Relaxed structures from a DFT study of Ti at the coincidence interface of Cu(111) with Ti-terminated TiN(111)

They can include metastable forms and reference structures, such as a clean host or a free molecule. Learned potentials proposed many of the starting structures, and made any amorphous part.

A periodic cell (Cu83N27Ti37), relaxed in r2SCAN with the first 30 atoms held:
147
Lattice="7.5849 4.3791 0 -7.5849 4.3791 0 0 0 24.2582" pbc="T T T"
N 0.834 1.48 19.421
N -1.695 2.94 19.379
N 3.362 2.94 19.379
N -4.223 4.399 19.422
N 0.834 4.399 19.422
N 5.89 4.399 19.422
N -1.695 5.859 19.421
N 3.362 5.859 19.421
N 0.834 7.319 19.379
Ti -2.522 1.507 20.564
Ti 2.535 1.507 20.564
Ti -0.041 2.94 20.564
Ti 5.016 2.94 20.564
Ti -2.522 4.372 20.564
Ti 2.535 4.372 20.564
Ti 0.006 5.886 20.564
Ti 2.488 7.319 20.564
Ti 0.006 8.751 20.564
Cu -0.501 0.865 22.843
Cu -4.088 2.943 22.843
Cu -1.695 2.94 22.771
Cu 0.969 2.943 22.843
Cu 3.362 2.94 22.771
Cu -5.552 5.01 22.843
Cu -0.495 5.01 22.843
Cu 4.561 5.01 22.843
Cu -3.029 5.244 22.843
Cu 2.027 5.244 22.843
Cu -1.56 7.322 22.843
Cu 0.834 7.319 22.771
Cu -2.934 2.189 0.651
Cu -0.421 2.241 0.65
Cu 2.122 2.189 0.65
Cu -6.779 4.391 0.651
Cu -4.222 4.402 0.652
Cu -1.722 4.391 0.652
Cu 0.836 4.398 0.653
Cu 3.334 4.391 0.651
Cu 5.895 4.402 0.652
Cu -2.95 6.619 0.652
Cu -0.406 6.569 0.651
Cu 2.108 6.62 0.65
Cu -1.687 1.484 2.714
Cu 0.837 1.48 2.701
Cu -5.487 3.673 2.714
Cu -2.966 3.669 2.707
Cu -0.43 3.675 2.715
Cu 2.099 3.665 2.715
Cu 4.634 3.679 2.708
Cu -4.215 5.862 2.715
Cu -1.692 5.859 2.707
Cu 0.842 5.853 2.707
Cu 3.365 5.859 2.708
Cu -0.43 8.044 2.716
Cu -0.425 0.754 4.766
Cu -4.223 2.943 4.778
Cu 0.839 2.94 4.765
Cu -1.705 2.952 4.759
Cu 3.383 2.952 4.758
Cu -5.482 5.131 4.764
Cu -2.957 5.134 4.777
Cu -0.424 5.128 4.777
Cu 2.105 5.125 4.777
Cu 4.637 5.136 4.777
Cu -1.686 7.323 4.778
Cu 0.839 7.304 4.759
Cu -2.964 2.226 6.837
Cu -0.442 2.222 6.806
Cu 2.124 2.226 6.806
Cu -6.741 4.38 6.806
Cu -4.228 4.41 6.848
Cu -1.693 4.407 6.836
Cu 0.842 4.388 6.847
Cu 3.388 4.407 6.837
Cu 5.91 4.41 6.849
Cu -2.943 6.594 6.837
Cu -0.423 6.585 6.836
Cu 2.101 6.575 6.836
Cu -1.748 1.495 8.909
Ti 0.843 1.483 8.918
Cu -5.455 3.612 8.907
Cu 4.645 3.644 8.908
Cu -2.933 3.695 8.909
Cu -0.437 3.678 8.905
Cu 2.143 3.722 8.908
Cu -4.203 5.873 8.908
Cu -1.686 5.863 8.907
Cu 0.814 5.868 8.908
Cu 3.372 5.861 8.901
Cu -0.418 8.038 8.907
Cu -0.526 0.845 11.005
Cu -4.065 2.924 10.986
Cu 0.975 2.992 11.005
Cu -5.496 4.988 11
Cu -0.483 5.036 10.98
Cu 4.551 5.008 10.983
Cu -2.996 5.237 10.984
Cu 2.049 5.269 10.986
Cu -1.57 7.314 10.985
Cu -1.665 2.944 11.062
Cu 3.362 2.922 11.062
Cu 0.831 7.337 11.062
Ti -2.521 1.507 13.268
Ti 2.534 1.513 13.267
Ti -0.045 2.93 13.268
Ti 5.015 2.939 13.266
Ti -2.522 4.364 13.266
Ti 2.538 4.368 13.268
Ti 0.012 5.885 13.266
Ti 2.488 7.313 13.268
Ti 0.016 8.744 13.268
N -0.846 1.464 14.428
N -3.391 2.937 14.424
N 1.664 2.939 14.428
N -5.899 4.407 14.427
N -0.846 4.405 14.421
N 4.212 4.407 14.423
N -3.375 5.848 14.421
N 1.683 5.846 14.424
N -0.861 7.316 14.422
Ti 0.835 1.478 15.645
Ti -1.694 2.939 15.649
Ti 3.363 2.938 15.649
Ti -4.221 4.397 15.641
Ti 0.834 4.398 15.641
Ti 5.891 4.396 15.641
Ti -1.693 5.857 15.642
Ti 3.363 5.857 15.644
Ti 0.835 7.317 15.649
N -0.009 0.018 16.916
N -2.536 1.478 16.916
N 2.52 1.479 16.916
N -5.065 2.939 16.916
N -0.009 2.938 16.916
N 5.048 2.938 16.915
N -2.537 4.398 16.915
N 2.519 4.398 16.916
N -0.009 5.858 16.915
Ti -0.85 1.474 18.186
Ti -3.386 2.939 18.186
Ti 1.671 2.939 18.186
Ti -5.906 4.403 18.186
Ti -0.849 4.403 18.186
Ti 4.207 4.403 18.186
Ti -3.378 5.854 18.186
Ti 1.679 5.854 18.186
Ti -0.857 7.318 18.186

A periodic cell (Cu83N27Ti37), relaxed in r2SCAN with the first 30 atoms held:
147
Lattice="7.5849 4.3791 0 -7.5849 4.3791 0 0 0 24.2582" pbc="T T T"
N 0.834 1.48 19.421
N -1.695 2.94 19.379
N 3.362 2.94 19.379
N -4.223 4.399 19.422
N 0.834 4.399 19.422
N 5.89 4.399 19.422
N -1.695 5.859 19.421
N 3.362 5.859 19.421
N 0.834 7.319 19.379
Ti -2.522 1.507 20.564
Ti 2.535 1.507 20.564
Ti -0.041 2.94 20.564
Ti 5.016 2.94 20.564
Ti -2.522 4.372 20.564
Ti 2.535 4.372 20.564
Ti 0.006 5.886 20.564
Ti 2.488 7.319 20.564
Ti 0.006 8.751 20.564
Cu -0.501 0.865 22.843
Cu -4.088 2.943 22.843
Cu -1.695 2.94 22.771
Cu 0.969 2.943 22.843
Cu 3.362 2.94 22.771
Cu -5.552 5.01 22.843
Cu -0.495 5.01 22.843
Cu 4.561 5.01 22.843
Cu -3.029 5.244 22.843
Cu 2.027 5.244 22.843
Cu -1.56 7.322 22.843
Cu 0.834 7.319 22.771
Cu -2.942 2.188 0.647
Cu 2.111 2.188 0.648
Cu -6.789 4.391 0.649
Cu -1.732 4.391 0.65
Cu 3.324 4.392 0.65
Cu -2.958 6.618 0.649
Cu -0.416 6.564 0.647
Cu -0.429 2.239 0.65
Cu -4.229 4.4 0.654
Cu 0.827 4.399 0.654
Cu 5.883 4.4 0.654
Cu 2.099 6.618 0.65
Cu -1.703 1.479 2.712
Cu 0.819 1.476 2.706
Cu -5.504 3.674 2.712
Cu -2.978 3.665 2.714
Cu -0.447 3.673 2.706
Cu 2.079 3.666 2.712
Cu 4.609 3.674 2.712
Cu -4.238 5.863 2.706
Cu -1.711 5.857 2.705
Cu 0.825 5.859 2.712
Cu 3.354 5.862 2.699
Cu -0.449 8.037 2.705
Cu -0.45 0.734 4.757
Cu -4.242 2.942 4.775
Cu -1.715 2.94 4.764
Cu 0.811 2.939 4.762
Cu 3.337 2.944 4.773
Cu -5.51 5.132 4.774
Cu -2.992 5.137 4.758
Cu -0.452 5.129 4.762
Cu 2.091 5.137 4.756
Cu 4.61 5.133 4.772
Cu -1.718 7.315 4.772
Cu 0.813 7.314 4.77
Cu -2.983 2.222 6.839
Cu -0.459 2.184 6.808
Cu 2.056 2.223 6.836
Cu -6.774 4.386 6.829
Cu -4.259 4.409 6.841
Cu -1.733 4.406 6.809
Cu 0.826 4.414 6.809
Cu 3.35 4.408 6.832
Cu 5.863 4.388 6.835
Cu -3.001 6.589 6.83
Cu -0.464 6.583 6.832
Cu 2.075 6.592 6.831
Cu 0.818 1.438 8.896
Cu -1.783 1.459 8.897
Cu -5.512 3.64 8.911
Ti -0.444 3.645 8.929
Cu 4.599 3.645 8.904
Cu -3.004 3.691 8.907
Cu 2.12 3.686 8.907
Cu -4.29 5.869 8.904
Cu -1.754 5.886 8.892
Cu 0.775 5.904 8.901
Cu 3.315 5.853 8.899
Cu -0.444 8.074 8.901
Cu -0.538 0.869 10.973
Cu -4.142 2.911 10.971
Cu 0.953 2.901 11.002
Cu -5.59 4.997 10.994
Cu 4.501 5.026 10.985
Cu -0.603 5.081 11.011
Cu -3.076 5.22 10.971
Cu 1.954 5.21 10.973
Cu -1.618 7.343 10.965
Cu -1.748 2.94 11.09
Cu 3.343 2.933 11.069
Cu 0.788 7.309 11.07
Ti -2.519 1.497 13.278
Ti 2.542 1.506 13.275
Ti -0.041 2.938 13.264
Ti 5.02 2.933 13.263
Ti -7.569 4.37 13.261
Ti -2.512 4.371 13.261
Ti 2.545 4.369 13.265
Ti 0.023 5.884 13.286
Ti 2.492 7.315 13.264
N -0.841 1.467 14.423
N -3.386 2.937 14.425
N 1.671 2.938 14.426
N -5.897 4.406 14.423
N -0.842 4.407 14.426
N 4.215 4.403 14.426
N -3.368 5.846 14.425
N 1.692 5.847 14.431
N -0.856 7.316 14.423
Ti 0.837 1.476 15.643
Ti -1.689 2.939 15.649
Ti -4.218 4.398 15.643
Ti 0.839 4.395 15.645
Ti 5.896 4.397 15.644
Ti -1.689 5.855 15.644
Ti 3.366 5.855 15.646
Ti 3.369 2.939 15.65
Ti 0.84 7.32 15.651
N -0.006 0.019 16.916
N -2.533 1.478 16.916
N 2.522 1.478 16.916
N -5.062 2.939 16.916
N -0.007 2.938 16.916
N 5.05 2.938 16.916
N -2.535 4.398 16.916
N 2.522 4.397 16.917
N -0.005 5.858 16.917
Ti -0.849 1.475 18.187
Ti -3.384 2.939 18.185
Ti 1.673 2.939 18.186
Ti -5.905 4.403 18.187
Ti -0.849 4.403 18.187
Ti 4.208 4.402 18.187
Ti -3.377 5.854 18.187
Ti 1.679 5.854 18.187
Ti -0.856 7.318 18.186

A periodic cell (Cu83N27Ti37), relaxed in r2SCAN with the first 30 atoms held:
147
Lattice="7.5849 4.3791 0 -7.5849 4.3791 0 0 0 24.2582" pbc="T T T"
N 0.834 1.48 19.421
N -1.695 2.94 19.379
N 3.362 2.94 19.379
N -4.223 4.399 19.422
N 0.834 4.399 19.422
N 5.89 4.399 19.422
N -1.695 5.859 19.421
N 3.362 5.859 19.421
N 0.834 7.319 19.379
Ti -2.522 1.507 20.564
Ti 2.535 1.507 20.564
Ti -0.041 2.94 20.564
Ti 5.016 2.94 20.564
Ti -2.522 4.372 20.564
Ti 2.535 4.372 20.564
Ti 0.006 5.886 20.564
Ti 2.488 7.319 20.564
Ti 0.006 8.751 20.564
Cu -0.501 0.865 22.843
Cu -4.088 2.943 22.843
Cu -1.695 2.94 22.771
Cu 0.969 2.943 22.843
Cu 3.362 2.94 22.771
Cu -5.552 5.01 22.843
Cu -0.495 5.01 22.843
Cu 4.561 5.01 22.843
Cu -3.029 5.244 22.843
Cu 2.027 5.244 22.843
Cu -1.56 7.322 22.843
Cu 0.834 7.319 22.771
Cu -2.931 2.188 0.645
Cu -0.419 2.241 0.646
Cu 2.124 2.187 0.647
Cu -6.777 4.391 0.649
Cu -4.219 4.4 0.65
Cu -1.721 4.39 0.646
Cu 0.839 4.399 0.65
Cu 3.336 4.392 0.648
Cu 5.894 4.399 0.65
Cu -2.945 6.618 0.648
Cu -0.404 6.567 0.648
Cu 2.11 6.619 0.648
Cu -1.681 1.479 2.705
Cu 0.839 1.48 2.698
Cu -5.481 3.675 2.708
Cu -2.957 3.665 2.705
Cu -0.424 3.675 2.705
Cu 2.103 3.665 2.708
Cu 4.631 3.673 2.707
Cu -4.211 5.861 2.707
Cu -1.686 5.855 2.697
Cu 0.848 5.859 2.708
Cu 3.373 5.86 2.698
Cu -0.428 8.043 2.708
Cu -1.684 2.941 4.749
Cu -0.419 0.746 4.763
Cu -4.215 2.942 4.764
Cu 0.846 2.942 4.761
Cu 3.373 2.941 4.77
Cu -5.484 5.137 4.757
Cu -2.95 5.13 4.76
Cu -0.415 5.132 4.763
Cu 2.12 5.134 4.758
Cu 4.639 5.128 4.76
Cu -1.685 7.308 4.758
Cu 0.845 7.321 4.767
Cu -2.944 2.214 6.803
Cu -0.415 2.209 6.802
Cu 2.106 2.223 6.834
Cu -6.735 4.403 6.83
Cu -4.228 4.415 6.807
Cu -1.676 4.402 6.801
Cu 0.873 4.413 6.806
Cu 3.392 4.403 6.834
Cu 5.906 4.375 6.807
Cu -2.947 6.578 6.834
Cu -0.415 6.588 6.83
Cu 2.117 6.59 6.83
Cu -1.693 1.454 8.826
Cu -2.955 3.704 8.828
Cu -0.377 3.668 8.824
Cu 0.835 1.492 8.894
Cu 4.658 3.624 8.898
Cu -5.473 3.651 8.893
Cu 2.151 3.705 8.899
Cu -1.672 5.84 8.895
Cu -4.248 5.874 8.897
Cu 0.842 5.875 8.893
Cu 3.402 5.874 8.896
Cu -0.392 8.055 8.894
Ti -1.674 2.942 10.936
Cu -0.459 0.807 10.959
Cu -4.127 2.968 10.965
Cu 0.994 2.951 10.969
Cu -5.542 5.039 10.961
Cu 4.591 5.003 10.962
Cu -0.418 5.055 10.956
Cu -3.01 5.252 10.964
Cu 2.088 5.251 10.966
Cu -1.555 7.296 10.97
Cu 3.381 2.942 11.056
Cu 0.854 7.321 11.075
Ti -2.521 1.508 13.274
Ti 2.539 1.508 13.265
Ti -0.041 2.933 13.276
Ti 5.014 2.937 13.267
Ti -2.516 4.367 13.273
Ti 2.537 4.363 13.265
Ti 0.003 5.88 13.264
Ti 2.496 7.311 13.263
Ti 0.007 8.752 13.263
N -0.848 1.468 14.434
N -3.388 2.937 14.435
N 1.672 2.936 14.428
N -5.902 4.404 14.419
N -0.846 4.404 14.434
N 4.208 4.402 14.426
N 1.681 5.847 14.421
N -3.376 5.851 14.426
N -0.86 7.317 14.422
Ti 0.838 1.478 15.646
Ti -4.224 4.4 15.644
Ti 0.838 4.397 15.645
Ti 5.89 4.394 15.645
Ti -1.696 5.86 15.646
Ti 3.361 5.854 15.646
Ti 0.835 7.317 15.646
Ti -1.693 2.938 15.662
Ti 3.364 2.938 15.652
N -0.009 0.018 16.914
N -2.538 1.477 16.918
N 2.52 1.478 16.918
N -5.066 2.938 16.914
N -0.007 2.938 16.918
N 5.048 2.938 16.919
N -2.538 4.4 16.918
N 2.519 4.398 16.918
N -0.008 5.858 16.914
Ti -0.85 1.475 18.187
Ti -3.385 2.939 18.187
Ti 1.671 2.939 18.187
Ti -5.906 4.402 18.186
Ti -0.849 4.403 18.187
Ti 4.208 4.403 18.187
Ti -3.378 5.854 18.187
Ti 1.678 5.854 18.187
Ti -0.857 7.318 18.186

A periodic cell (Cu83N27Ti37, net moment 0.9 μB), relaxed in r2SCAN with the first 30 atoms held:
147
Lattice="7.5849 4.3791 0 -7.5849 4.3791 0 0 0 24.2582" pbc="T T T"
N 0.834 1.48 19.421
N -1.695 2.94 19.379
N 3.362 2.94 19.379
N -4.223 4.399 19.422
N 0.834 4.399 19.422
N 5.89 4.399 19.422
N -1.695 5.859 19.421
N 3.362 5.859 19.421
N 0.834 7.319 19.379
Ti -2.522 1.507 20.564
Ti 2.535 1.507 20.564
Ti -0.041 2.94 20.564
Ti 5.016 2.94 20.564
Ti -2.522 4.372 20.564
Ti 2.535 4.372 20.564
Ti 0.006 5.886 20.564
Ti 2.488 7.319 20.564
Ti 0.006 8.751 20.564
Cu -0.501 0.865 22.843
Cu -4.088 2.943 22.843
Cu -1.695 2.94 22.771
Cu 0.969 2.943 22.843
Cu 3.362 2.94 22.771
Cu -5.552 5.01 22.843
Cu -0.495 5.01 22.843
Cu 4.561 5.01 22.843
Cu -3.029 5.244 22.843
Cu 2.027 5.244 22.843
Cu -1.56 7.322 22.843
Cu 0.834 7.319 22.771
Cu -0.452 2.242 0.649
Cu 2.088 2.189 0.649
Cu -6.811 4.393 0.646
Cu -1.755 4.393 0.645
Cu 3.303 4.394 0.647
Cu -2.981 6.621 0.649
Cu 2.075 6.622 0.649
Cu -2.968 2.188 0.651
Cu -4.252 4.402 0.655
Cu 0.805 4.401 0.652
Cu 5.861 4.401 0.653
Cu -0.439 6.569 0.652
Cu -1.744 1.484 2.708
Cu 0.778 1.481 2.703
Cu -5.546 3.678 2.711
Cu -3.019 3.668 2.711
Cu -0.489 3.678 2.708
Cu 2.039 3.669 2.71
Cu 4.568 3.678 2.71
Cu -4.276 5.865 2.708
Cu -1.752 5.861 2.703
Cu 0.783 5.86 2.708
Cu 3.305 5.863 2.704
Cu -0.491 8.048 2.711
Cu -0.511 0.754 4.767
Cu -4.308 2.945 4.775
Cu -1.778 2.948 4.764
Cu 0.751 2.945 4.76
Cu 3.281 2.947 4.768
Cu -5.567 5.135 4.768
Cu -3.049 5.139 4.76
Cu -0.513 5.137 4.765
Cu 2.018 5.135 4.767
Cu 4.55 5.14 4.762
Cu -1.778 7.323 4.772
Cu 0.75 7.317 4.761
Cu -3.063 2.226 6.832
Cu -0.539 2.216 6.816
Cu 1.99 2.222 6.82
Cu -6.851 4.39 6.806
Cu -4.333 4.41 6.846
Cu -1.812 4.418 6.802
Cu 0.728 4.409 6.82
Cu 3.274 4.416 6.811
Cu 5.789 4.412 6.836
Cu -3.076 6.597 6.834
Cu -0.541 6.596 6.837
Cu 1.985 6.587 6.833
Cu 0.691 1.454 8.848
Cu -0.582 3.677 8.847
Cu -1.841 1.509 8.908
Cu -5.614 3.637 8.894
Cu -3.067 3.708 8.892
Cu 2.007 3.714 8.858
Cu 4.511 3.668 8.892
Cu -4.402 5.883 8.916
Cu -1.852 5.869 8.885
Cu 0.667 5.855 8.918
Cu 3.239 5.872 8.879
Cu -0.534 8.067 8.886
Cu -4.244 2.955 10.932
Ti 0.761 2.957 10.937
Cu -1.732 7.328 10.929
Cu -0.684 0.801 10.985
Cu 3.266 2.962 11.045
Cu -5.71 5.002 10.979
Cu -0.716 5.086 10.983
Cu 4.395 5.061 10.984
Cu -3.207 5.229 10.999
Cu 1.919 5.273 10.981
Cu -1.852 2.946 11.071
Cu 0.685 7.314 11.06
Ti -2.499 1.493 13.263
Ti 2.541 1.512 13.262
Ti -5.079 2.933 13.258
Ti -0.023 2.933 13.325
Ti 5.032 2.933 13.257
Ti -7.554 4.384 13.261
Ti -2.498 4.378 13.264
Ti 2.538 4.362 13.266
Ti 0.031 5.864 13.258
N -0.838 1.455 14.441
N -3.374 2.935 14.412
N -5.887 4.404 14.418
N -0.837 4.414 14.44
N 4.225 4.402 14.419
N -3.36 5.848 14.419
N 1.697 5.847 14.421
N -0.845 7.314 14.407
N 1.686 2.935 14.457
Ti -4.21 4.397 15.635
Ti 5.902 4.392 15.642
Ti -1.683 5.86 15.642
Ti 3.374 5.856 15.637
Ti 0.846 7.316 15.643
Ti 0.846 1.47 15.654
Ti -1.692 2.937 15.657
Ti 3.378 2.936 15.65
Ti 0.847 4.403 15.653
N -0.003 0.015 16.918
N -2.53 1.476 16.916
N 2.529 1.477 16.917
N -5.058 2.938 16.912
N -0.003 2.938 16.92
N 5.054 2.937 16.917
N -2.531 4.398 16.916
N 2.529 4.398 16.918
N -0.002 5.86 16.917
Ti -0.847 1.474 18.188
Ti -3.383 2.938 18.184
Ti 1.675 2.939 18.188
Ti -5.903 4.401 18.186
Ti -0.847 4.403 18.188
Ti 4.21 4.403 18.186
Ti -3.375 5.853 18.187
Ti 1.681 5.855 18.186
Ti -0.854 7.318 18.185

A periodic cell (Cu84N27Ti37), relaxed in r2SCAN with the first 30 atoms held:
148
Lattice="7.5849 4.3791 0 -7.5849 4.3791 0 0 0 24.2582" pbc="T T T"
N 0.834 1.48 19.421
N -1.695 2.94 19.379
N 3.362 2.94 19.379
N -4.223 4.399 19.422
N 0.834 4.399 19.422
N 5.89 4.399 19.422
N -1.695 5.859 19.421
N 3.362 5.859 19.421
N 0.834 7.319 19.379
Ti -2.522 1.507 20.564
Ti 2.535 1.507 20.564
Ti -0.041 2.94 20.564
Ti 5.016 2.94 20.564
Ti -2.522 4.372 20.564
Ti 2.535 4.372 20.564
Ti 0.006 5.886 20.564
Ti 2.488 7.319 20.564
Ti 0.006 8.751 20.564
Cu -0.501 0.865 22.843
Cu -4.088 2.943 22.843
Cu -1.695 2.94 22.771
Cu 0.969 2.943 22.843
Cu 3.362 2.94 22.771
Cu -5.552 5.01 22.843
Cu -0.495 5.01 22.843
Cu 4.561 5.01 22.843
Cu -3.029 5.244 22.843
Cu 2.027 5.244 22.843
Cu -1.56 7.322 22.843
Cu 0.834 7.319 22.771
Cu -2.935 2.189 0.635
Cu -0.42 2.243 0.629
Cu 2.125 2.188 0.629
Cu -6.78 4.391 0.63
Cu -4.222 4.402 0.636
Cu -1.726 4.393 0.636
Cu 0.837 4.399 0.636
Cu 3.336 4.393 0.636
Cu 5.895 4.402 0.635
Cu -2.946 6.624 0.635
Cu -0.404 6.564 0.635
Cu 2.109 6.619 0.635
Cu -1.687 1.485 2.679
Cu 0.838 1.481 2.663
Cu -5.485 3.674 2.678
Cu -2.969 3.671 2.684
Cu -0.432 3.676 2.677
Cu 2.101 3.667 2.679
Cu 4.638 3.683 2.683
Cu -4.211 5.866 2.677
Cu -1.69 5.86 2.682
Cu 0.845 5.851 2.683
Cu 3.367 5.86 2.684
Cu -0.427 8.043 2.678
Cu -0.425 0.75 4.71
Cu -4.226 2.941 4.743
Cu 0.837 2.944 4.709
Cu -1.712 2.952 4.708
Cu 3.387 2.96 4.708
Cu -5.477 5.133 4.709
Cu -2.96 5.14 4.736
Cu -0.427 5.122 4.734
Cu 2.109 5.126 4.742
Cu 4.636 5.14 4.742
Cu -1.679 7.324 4.735
Cu 0.844 7.298 4.707
Cu -0.471 2.24 6.704
Cu 2.155 2.247 6.702
Cu -6.738 4.349 6.703
Cu -2.959 2.213 6.803
Cu -4.227 4.401 6.8
Cu -1.692 4.399 6.774
Cu 0.855 4.393 6.799
Cu 3.376 4.415 6.804
Cu 5.904 4.419 6.8
Cu -2.95 6.604 6.774
Cu -0.412 6.591 6.772
Cu 2.117 6.587 6.803
Cu 0.847 1.486 8.507
Cu -1.683 5.865 8.743
Cu -2.938 3.663 8.824
Cu 4.624 3.673 8.826
Cu 0.852 5.88 8.819
Cu -1.674 1.537 8.921
Cu 2.151 3.643 8.922
Cu -5.524 3.657 8.921
Cu -0.354 3.665 8.851
Cu -4.249 5.815 8.852
Cu 3.375 5.864 8.875
Cu -0.443 8.114 8.852
Cu -2.745 5.015 10.829
Cu -0.412 5.366 10.82
Cu -1.885 7.211 10.831
Ti 0.843 1.479 10.861
Cu -3.351 2.545 11.028
Cu 3.86 4.58 11.032
Cu 2.02 6.071 11.026
Cu 3.253 2.386 11.088
Cu -1.148 3.119 11.083
Cu 0.427 7.699 11.085
Cu 1.279 3.837 11.191
Cu -4.914 4.302 11.192
Cu 6.165 5.064 11.193
Ti 0.017 0.032 13.31
Ti -2.538 1.486 13.294
Ti 2.495 1.49 13.311
Ti -5.071 2.929 13.293
Ti -0.006 2.906 13.31
Ti 5.039 2.951 13.262
Ti -2.545 4.379 13.26
Ti 2.532 4.392 13.295
Ti 0.01 5.857 13.259
N -3.383 2.942 14.444
N -0.852 4.401 14.416
N 4.213 4.397 14.445
N 1.674 5.85 14.443
N -3.374 5.854 14.419
N -0.854 7.312 14.418
N -0.854 1.474 14.466
N 1.677 2.941 14.466
N -5.903 4.394 14.465
Ti -1.693 5.856 15.639
Ti 0.835 1.478 15.685
Ti -1.695 2.948 15.663
Ti 3.373 2.933 15.664
Ti -4.214 4.398 15.656
Ti 0.83 4.403 15.656
Ti 5.889 4.39 15.657
Ti 3.363 5.857 15.658
Ti 0.827 7.31 15.663
N -0.01 0.014 16.93
N -2.536 1.479 16.923
N 2.524 1.479 16.93
N -5.066 2.939 16.923
N -0.011 2.941 16.93
N 5.05 2.935 16.924
N -2.536 4.4 16.924
N 2.519 4.397 16.923
N -0.011 5.857 16.924
Ti -0.851 1.474 18.194
Ti -3.385 2.939 18.192
Ti 1.672 2.94 18.194
Ti -5.905 4.402 18.194
Ti -0.85 4.404 18.19
Ti 4.207 4.403 18.192
Ti -3.377 5.853 18.191
Ti 1.678 5.854 18.192
Ti -0.858 7.317 18.19

A periodic cell (Cu84N27Ti37), relaxed in r2SCAN with the first 30 atoms held:
148
Lattice="7.5849 4.3791 0 -7.5849 4.3791 0 0 0 24.2582" pbc="T T T"
N 0.834 1.48 19.421
N -1.695 2.94 19.379
N 3.362 2.94 19.379
N -4.223 4.399 19.422
N 0.834 4.399 19.422
N 5.89 4.399 19.422
N -1.695 5.859 19.421
N 3.362 5.859 19.421
N 0.834 7.319 19.379
Ti -2.522 1.507 20.564
Ti 2.535 1.507 20.564
Ti -0.041 2.94 20.564
Ti 5.016 2.94 20.564
Ti -2.522 4.372 20.564
Ti 2.535 4.372 20.564
Ti 0.006 5.886 20.564
Ti 2.488 7.319 20.564
Ti 0.006 8.751 20.564
Cu -0.501 0.865 22.843
Cu -4.088 2.943 22.843
Cu -1.695 2.94 22.771
Cu 0.969 2.943 22.843
Cu 3.362 2.94 22.771
Cu -5.552 5.01 22.843
Cu -0.495 5.01 22.843
Cu 4.561 5.01 22.843
Cu -3.029 5.244 22.843
Cu 2.027 5.244 22.843
Cu -1.56 7.322 22.843
Cu 0.834 7.319 22.771
Cu -2.943 2.187 0.635
Cu -0.43 2.241 0.63
Cu 2.113 2.185 0.631
Cu -6.79 4.388 0.633
Cu -4.232 4.4 0.635
Cu -1.734 4.392 0.634
Cu 0.828 4.399 0.637
Cu 3.325 4.391 0.634
Cu 5.884 4.399 0.639
Cu -2.957 6.622 0.635
Cu -0.415 6.564 0.635
Cu 2.1 6.618 0.634
Cu -1.701 1.48 2.683
Cu 0.818 1.474 2.669
Cu -5.503 3.669 2.68
Cu -2.982 3.67 2.68
Cu -0.448 3.673 2.674
Cu 2.082 3.661 2.676
Cu 4.613 3.678 2.688
Cu -4.234 5.86 2.68
Cu -1.711 5.86 2.679
Cu 0.826 5.856 2.683
Cu 3.352 5.857 2.677
Cu -0.449 8.039 2.684
Cu -0.451 0.737 4.726
Cu -4.242 2.938 4.732
Cu -1.729 2.949 4.708
Cu 0.813 2.932 4.708
Cu 3.349 2.943 4.721
Cu -5.508 5.119 4.716
Cu -2.988 5.137 4.734
Cu -0.455 5.124 4.721
Cu 2.086 5.123 4.72
Cu 4.615 5.136 4.742
Cu -1.716 7.318 4.741
Cu 0.814 7.308 4.724
Cu -0.494 2.219 6.712
Cu 2.092 2.197 6.732
Cu 0.814 4.39 6.75
Cu -2.984 2.222 6.801
Cu -6.767 4.378 6.766
Cu -4.251 4.399 6.797
Cu -1.745 4.41 6.766
Cu 3.359 4.39 6.775
Cu 5.871 4.396 6.815
Cu -2.99 6.588 6.801
Cu -0.452 6.588 6.771
Cu 2.09 6.581 6.764
Cu 0.743 1.553 8.67
Cu -0.513 3.699 8.749
Cu 2.086 3.615 8.762
Cu 3.348 5.792 8.814
Cu -1.692 5.868 8.81
Cu 0.85 5.865 8.775
Cu -1.77 1.488 8.876
Cu -5.482 3.645 8.867
Cu 4.625 3.59 8.881
Cu -3.019 3.674 8.887
Cu -4.279 5.819 8.907
Cu -0.397 8.085 8.862
Cu 0.592 3.071 10.774
Cu 2.123 4.87 10.817
Cu -0.296 5.298 10.819
Ti 1.115 0.674 10.909
Cu -1.799 3.542 11.016
Cu 1.395 7.038 11.049
Cu 2.879 2.565 11.075
Cu -4.201 4.37 11.093
Cu -2.564 6.002 11.071
Cu 3.865 6.507 11.085
Cu -1.177 1.318 11.178
Cu 4.503 4.261 11.163
Cu -0.899 7.66 11.174
Ti -0.01 2.908 13.234
Ti 2.552 4.389 13.249
Ti -0.008 5.887 13.248
Ti 0.01 0.022 13.337
Ti -2.534 1.485 13.313
Ti 5.046 2.935 13.32
Ti -5.056 2.959 13.295
Ti -2.545 4.406 13.279
Ti -5.065 5.828 13.304
N -3.372 2.947 14.45
N 1.676 2.94 14.413
N -0.843 4.4 14.404
N 1.683 5.853 14.411
N -0.848 1.487 14.458
N -5.898 4.392 14.483
N 4.205 4.4 14.454
N -3.377 5.852 14.455
N -0.848 7.309 14.454
Ti 0.838 4.397 15.626
Ti 0.836 1.487 15.664
Ti -1.684 2.944 15.656
Ti 3.36 2.94 15.659
Ti -4.211 4.398 15.674
Ti 5.895 4.396 15.668
Ti -1.685 5.858 15.655
Ti 3.362 5.856 15.654
Ti 0.834 7.305 15.668
N -0.006 0.018 16.929
N -2.535 1.483 16.924
N 2.522 1.482 16.93
N -5.064 2.937 16.928
N -0.005 2.945 16.921
N 5.049 2.936 16.927
N -2.532 4.398 16.928
N 2.516 4.398 16.917
N -0.004 5.853 16.922
Ti -0.849 1.476 18.193
Ti -3.384 2.938 18.194
Ti 1.671 2.941 18.19
Ti -5.906 4.403 18.194
Ti -0.847 4.404 18.187
Ti 4.207 4.403 18.19
Ti -3.377 5.855 18.195
Ti 1.679 5.852 18.19
Ti -0.856 7.317 18.194
